Relaxed structures: I4/mmm VNi3(112) on Fm-3m Cu(111)

1 cell of VNi3(112) on 4 of Cu(111), with [11-1] along [1-21]; the film is strained by +2.5% and +1.1% in the plane and −0.9% along its normal. The learned potential PET-MAD placed the film on the substrate, for up to three pairs of terminations. DFT then relaxed up to 6 Å on each side of the interface, with the rest of the substrate held and the rest of the film rigid, and the same atoms of each slab alone.

The interface (24 Cu, 18 Ni and 6 V atoms), relaxed in r2SCAN+rVV10:
48
Lattice="0 4.3716 0 -5.0479 0 0 0 0 35.84" pbc="T T F"
Cu -3.785 0.724 6.833
Cu -1.261 0.724 6.833
Cu -5.047 2.909 6.833
Cu -2.523 2.909 6.833
Cu -2.524 1.452 8.861
Cu 0 1.452 8.861
Cu -3.786 3.638 8.861
Cu -1.262 3.638 8.861
Cu -5.043 0.002 10.894
Cu -2.519 0.002 10.894
Cu -3.781 2.188 10.894
Cu -1.257 2.188 10.894
Cu -3.779 0.739 12.946
Cu -1.263 0.739 12.946
Cu -5.045 2.926 12.939
Cu -2.521 2.931 12.944
Cu -5.046 1.463 14.981
Cu -2.522 1.477 14.996
Cu -3.789 3.652 14.999
Cu -1.256 3.652 14.999
Cu -2.523 0.024 17.033
Cu -3.793 2.211 17.047
Cu -1.254 2.211 17.047
Cu -5.047 0.031 17.057
Ni -3.79 0.765 19.083
Ni -1.257 0.765 19.083
Ni 0 2.931 19.086
V -2.524 2.946 19.18
V 0 1.531 21.039
Ni -2.524 1.494 21.072
Ni -3.788 3.7 21.093
Ni -1.261 3.7 21.093
V -2.525 0.072 23.114
Ni -0.001 0.083 23.091
Ni -3.788 2.259 23.077
Ni -1.26 2.259 23.077
Ni -3.784 0.844 25.086
Ni -1.265 0.844 25.087
Ni -2.524 3.024 25.078
V -0.002 3.032 25.059
V -2.526 1.584 27.131
Ni -0.001 1.608 27.087
Ni -3.797 3.788 27.062
Ni -1.253 3.788 27.063
V -0.001 0.186 28.967
Ni -3.768 2.337 29.044
Ni -1.281 2.338 29.046
Ni -2.524 0.166 29.066

The strained slab of I4/mmm VNi3(112) alone (18 Ni and 6 V atoms), relaxed in r2SCAN+rVV10:
24
Lattice="0 4.3716 0 -5.0479 0 0 0 0 23.04" pbc="T T F"
Ni -0.004 2.96 6.51
Ni -3.833 0.809 6.551
Ni -1.222 0.809 6.551
V -2.527 2.965 6.639
Ni -2.527 1.529 8.503
V -0.004 1.567 8.452
Ni -3.791 3.718 8.534
Ni -1.264 3.718 8.534
V -2.528 0.099 10.545
Ni -0.004 0.114 10.528
Ni -3.794 2.285 10.515
Ni -1.262 2.285 10.515
Ni -3.788 0.88 12.519
Ni -1.269 0.88 12.52
Ni -2.527 3.06 12.512
V -0.005 3.068 12.492
Ni -0.005 1.644 14.521
Ni -3.801 3.824 14.495
Ni -1.257 3.825 14.496
V -2.53 1.62 14.564
V -0.005 0.223 16.401
Ni -2.528 0.202 16.499
Ni -3.772 2.373 16.478
Ni -1.284 2.374 16.479
